Relaxed surfaces of Sc2S3 (R-3c)

Miller indices refer to the conventional cell with roughly a = 6.4 Å, c = 17.4 Å. A slab's termination, or an adsorbate's site, needn't be the most stable one. Unless it was free, the lattice is the bulk crystal's, which may come from another functional.

A (0001) slab (18 S and 12 Sc atoms), relaxed in r2SCAN:
30
Lattice="6.4536 0 0 -3.2268 5.589 0 0 0 32.0598" pbc="T T F"
S 2.193 0.068 8.623
S 5.298 1.865 8.623
S 2.19 3.656 8.623
Sc 0 0 9.72
Sc 0 3.726 9.758
Sc 3.227 1.863 9.995
S 0.954 1.889 11.54
S -2.067 3.818 11.54
S 1.114 5.47 11.54
Sc 0 0 12.998
Sc 0 3.726 13.175
S -0.976 1.775 14.579
S 2.178 3.856 14.579
S -1.202 5.547 14.579
Sc 3.227 1.863 15.765
Sc 0 0 16.294
S 4.203 0.088 17.481
S 1.202 1.905 17.481
S 4.276 3.596 17.481
Sc 0 3.726 18.885
Sc 3.227 1.863 19.062
S -1.114 1.982 20.52
S 2.067 3.634 20.52
S -0.954 5.563 20.52
Sc 0 0 22.065
Sc 3.227 1.863 22.34
Sc 0 3.726 22.302
S 1.034 1.795 23.437
S -2.19 3.796 23.437
S 1.156 5.587 23.437
